Relaxed crystal structures

ScZr2C3 (Immm), relaxed in r2SCAN:
{"group": "Immm", "cell": {"a": 3.326, "b": 9.974, "c": 4.694}, "sites": [["Sc", "2a", 0, 0, 0], ["Zr", "4g", 0, 0.3337, 0], ["C", "2c", 0.5, 0.5, 0], ["C", "4h", 0, 0.3295, 0.5]]}

MgZr4C5 (I4/m), relaxed in r2SCAN:
{"group": "I4/m", "cell": {"a": 7.473, "c": 4.668}, "sites": [["Mg", "2a", 0, 0, 0], ["Zr", "8h", 0.2046, 0.3998, 0], ["C", "2b", 0, 0, 0.5], ["C", "8h", 0.3115, 0.1092, 0]]}

Sc2Zr6TiC9 (P-31m), relaxed in r2SCAN:
{"group": "P-31m", "cell": {"a": 5.723, "c": 8.045}, "sites": [["Ti", "1a", 0, 0, 0], ["Sc", "2c", "1/3", "2/3", 0], ["Zr", "6k", 0.3327, 0, 0.3285], ["C", "6k", 0.6769, 0, 0.1637], ["C", "1b", 0, 0, 0.5], ["C", "2d", "1/3", "2/3", 0.5]]}

ScZr2C3 (C2/m), relaxed in r2SCAN:
{"group": "C2/m", "cell": {"a": 5.759, "b": 9.974, "c": 5.754, "beta": 109.49}, "sites": [["Sc", "4g", 0, 0.1663, 0], ["Zr", "2b", 0, 0.5, 0], ["Zr", "2c", 0, 0, 0.5], ["Zr", "4h", 0, 0.3327, 0.5], ["C", "4i", 0.2542, 0, 0.2521], ["C", "8j", 0.2494, 0.3351, 0.2532]]}

ScZr2C3 (P-3m1), relaxed in r2SCAN:
{"group": "P-3m1", "cell": {"a": 3.347, "c": 17.511}, "sites": [["C", "2c", 0, 0, 0.0356], ["Sc", "2d", "1/3", "2/3", 0.1176], ["C", "2d", "1/3", "2/3", 0.8101], ["Zr", "2c", 0, 0, 0.2648], ["C", "2d", "1/3", "2/3", 0.3491], ["Zr", "2d", "1/3", "2/3", 0.5841]]}

ScZr2C3 (C2/m), relaxed in r2SCAN:
{"group": "C2/m", "cell": {"a": 5.887, "b": 3.333, "c": 16.921, "beta": 94.38}, "sites": [["C", "4i", 0.92, 0, 0.023], ["Sc", "4i", 0.6293, 0, 0.1038], ["C", "4i", 0.3074, 0, 0.1809], ["Zr", "4i", 0.9922, 0, 0.2559], ["C", "4i", 0.6771, 0, 0.3451], ["Zr", "4i", 0.3574, 0, 0.4128]]}
